Relaxed structures from a DFT study of an interstitial O2 molecule in amorphous In-Ga oxide (In:Ga = 3:1)

They can include metastable forms and reference structures, such as a clean host or a free molecule. Learned potentials proposed many of the starting structures, and made any amorphous part.

A periodic cell (Ga18In54O110, charge -2), relaxed in HSE06:
182
Lattice="13.272 0 0 0 13.272 0 0 0 13.272" pbc="T T T"
O 8.703 7.322 0.021
O 5.889 2.419 0.177
O 8.586 4.777 0.242
O 5.321 12.959 0.222
O 3.704 5.215 0.346
O 9.121 9.848 0.33
O 0.075 12.09 0.303
O 3.339 2.383 0.409
O 11.47 2.684 0.44
O 1.15 6.847 0.439
O 3.71 10.489 0.642
In 12.271 0.573 0.82
O 5.901 7.277 0.779
In 9.559 11.743 0.976
Ga 7.424 6.147 1.069
Ga 12.661 10.609 1.054
In 7.002 0.818 1.218
In 12.809 4.098 1.19
O 11.345 5.637 1.195
In 12.582 7.431 1.298
O 6.429 10.325 1.258
In 4.725 3.727 1.45
In 9.72 2.808 1.538
O 1.547 4.005 1.663
Ga 9.117 8.597 1.664
In 4.193 12.156 1.838
In 2.014 1.863 1.889
In 4.91 8.977 1.871
O 0.213 9.239 1.904
O 6.47 4.732 1.954
In 2.326 6.016 2.047
O 11.246 11.13 2.135
O 10.768 7.96 2.23
O 0.271 0.855 2.51
O 10.717 1.114 2.533
O 8.393 6.913 2.538
Ga 10.185 6.102 2.648
O 3.14 7.988 2.563
O 8.42 12.358 2.635
O 8.063 1.996 2.663
O 5.785 0.111 2.793
O 9.413 4.4 2.894
O 2.907 0.14 2.958
O 3.747 2.827 3.046
O 12.285 3.684 3.133
O 0.49 6.65 3.116
O 8.325 9.411 3.205
In 6.946 11.046 3.263
O 4.854 10.762 3.373
In 7.521 3.862 3.538
O 3.82 5.438 3.457
O 5.866 8.036 3.644
In 1.425 8.748 3.641
In 12.188 1.823 3.947
O 2.003 10.804 3.853
In 9.159 0.497 3.962
In 11.309 10.441 4.037
In 1.103 12.748 4.011
In 4.799 1.359 4.122
Ga 7.648 7.889 4.13
In 12.906 5.13 4.416
O 10.899 6.134 4.415
Ga 3.469 4.006 4.612
O 6.052 3.105 4.749
In 4.38 7.065 4.671
O 12.591 11.925 4.859
O 1.594 4.379 4.952
O 13.013 9.227 4.999
In 3.666 11.354 5.025
O 0.526 1.165 5.108
O 7.935 6.136 5.12
O 10.265 9.107 5.165
O 9.904 11.74 5.229
O 10.79 1.016 5.264
O 2.549 7.78 5.437
O 7.895 0.963 5.519
Ga 9.61 5.362 5.54
O 4.756 13.089 5.518
O 3.37 2.375 5.571
O 9.159 3.614 5.632
O 7.14 11.081 5.576
In 11.575 7.771 5.942
O 7.812 8.61 5.908
O 12.28 3.511 5.965
Ga 8.93 10.217 5.955
O 3.899 5.232 6.143
O 13.084 6.343 6.199
Ga 0.265 10.598 6.227
O 1.704 11.864 6.191
Ga 11.289 12.641 6.199
In 1.106 2.701 6.277
In 7.356 2.877 6.514
In 1.893 5.917 6.469
O 5.469 7.449 6.523
O 4.239 10.075 6.483
In 6.642 12.954 6.468
Ga 7.079 6.542 6.776
In 10.487 2.345 6.917
In 6.168 9.465 6.858
O 10.406 6.102 7.046
O 6.597 4.756 7.269
O 12.098 11.227 7.264
In 4.044 1.608 7.388
In 2.976 8.784 7.421
O 6.088 1.605 7.565
O 1.066 9.588 7.618
O 11.165 0.481 7.723
O 1.1 4.285 7.747
Ga 4.815 4.823 7.746
In 12.316 4.928 7.69
O 9.231 10.365 7.789
O 1.872 1.52 7.89
O 11.382 8.489 7.96
In 1.91 12.726 8.006
O 3.951 12.927 8.073
O 8.699 2.365 8.154
O 1.986 7.046 8.191
O 3.917 3.397 8.424
O 7.842 7.069 8.359
O 11.107 3.536 8.513
Ga 11.059 10.268 8.479
O 7.019 12.591 8.476
O 6.088 10.182 8.823
In 9.906 7.06 8.912
In 0.179 8.159 8.899
O 4.933 5.909 9.227
O 12.288 6.363 9.274
O 3.851 8.597 9.33
In 7.246 1.313 9.422
In 2.04 3.253 9.388
In 8.416 11.397 9.475
In 5.091 12.066 9.527
In 11.043 0.162 9.74
O 10.513 11.41 9.815
In 9.616 3.583 9.91
In 6.873 6.103 10.043
In 3.11 6.709 9.995
O 1.746 12.137 9.974
O 12.477 9.628 10.095
O 0.366 2.34 10.248
Ga 5.346 9.166 10.21
O 2.991 11.436 10.172
O 8.763 0.108 10.4
O 8.977 5.678 10.372
O 7.64 3.111 10.496
O 5.645 0.503 10.63
O 9.865 8.435 10.58
O 2.117 4.97 10.676
O 1.117 7.533 10.752
O 12.791 13.047 10.797
O 10.537 1.819 10.95
O 6.529 7.988 10.971
O 2.947 2.258 11.097
In 13.14 5.854 11.139
O 7.661 10.614 11.207
O 11.179 4.545 11.273
O 4.946 10.674 11.347
In 1.343 0.769 11.38
Ga 11.459 8.784 11.425
In 13.186 11.19 11.476
In 12.258 2.775 11.704
O 6.143 5.304 11.919
O 3.781 7.512 11.904
In 8.256 8.796 11.898
Ga 9.269 0.665 12.112
O 1.637 10.188 12.119
In 4.427 1.158 12.226
Ga 3.216 11.173 12.186
O 11.817 7.182 12.29
In 7.28 3.563 12.442
O 2.848 12.973 12.418
In 2.306 3.843 12.526
O 0.278 4.386 12.51
In 10.067 5.849 12.45
In 1.953 8.271 12.538
O 11.945 9.958 12.721
In 6.465 11.373 12.736
Ga 4.932 6.402 12.773
O 10.632 13.06 13.044
O 0.538 1.697 13.096
O 8.594 2.017 13.182
O 8.007 12.756 13.166
